Relaxed structures from a DFT study of the gas-phase protolysis Ir(EtCp)(cod) + CH3OH → Ir(CH3O)(cod) + EtCpH; EtCpH: 1-ethylcyclopentadiene, cod: 1,5-cyclooctadiene

They can include metastable forms and fragments. Learned potentials proposed many of the starting structures.

A free molecule (9 C, 15 H, 1 Ir and 1 O atoms, singlet), relaxed in ωB97X-D3(BJ):
26
pbc="F F F"
Ir 0.475 -0.197 1.244
C 2.899 1.599 1.569
H 2.448 2.61 1.527
H 3.781 1.655 2.232
H 3.262 1.349 0.552
O 2 0.647 2.062
C -0.684 -1.806 0.582
H -0.636 -2.636 1.303
C -1.541 -0.716 0.926
H -2.069 -0.796 1.887
C -2.24 0.147 -0.123
H -2.423 -0.446 -1.032
H -3.234 0.443 0.245
C -1.41 1.403 -0.445
H -1.593 1.756 -1.476
H -1.715 2.225 0.223
C 0.072 1.168 -0.219
H 0.647 2.089 -0.05
C 0.804 0.043 -0.761
H 1.876 0.205 -0.942
C 0.156 -1.004 -1.667
H -0.665 -0.54 -2.235
H 0.889 -1.34 -2.417
C -0.345 -2.205 -0.846
H -1.206 -2.69 -1.341
H 0.452 -2.964 -0.796

The reactants' complex (16 C, 25 H, 1 Ir and 1 O atoms, singlet), relaxed in ωB97X-D3(BJ):
43
pbc="F F F"
Ir -0.216 0.09 0.595
C 0.051 -3.834 0.969
H 0.345 -4.79 0.51
H -0.412 -4.063 1.942
H -0.717 -3.366 0.333
C 1.258 -2.914 1.131
H 1.768 -2.782 0.163
H 1.999 -3.386 1.8
C 0.925 -1.554 1.685
C 1.76 -0.386 1.576
H 2.721 -0.35 1.062
C 1.149 0.69 2.282
H 1.557 1.691 2.405
C -0.109 0.205 2.78
H -0.821 0.775 3.375
C -0.222 -1.191 2.449
H -1.045 -1.848 2.724
C 0.26 0.37 -1.446
H 1.336 0.283 -1.637
C -0.433 -0.877 -1.251
H 0.19 -1.78 -1.307
C -1.881 -1.113 -1.649
H -2.177 -2.094 -1.242
H -1.979 -1.193 -2.749
C -2.807 -0.033 -1.076
H -3.799 -0.462 -0.863
H -2.984 0.768 -1.812
C -2.226 0.566 0.206
H -2.837 0.406 1.102
C -1.424 1.762 0.194
H -1.508 2.413 1.073
C -1.066 2.504 -1.085
H -0.36 3.305 -0.818
H -1.96 3.003 -1.505
C -0.408 1.575 -2.117
H -1.142 1.22 -2.858
H 0.346 2.134 -2.693
C 3.109 2.412 -0.901
H 2.707 2.387 -1.931
H 3.909 3.167 -0.866
H 3.561 1.426 -0.682
O 2.131 2.779 0.051
H 1.452 2.085 0.081
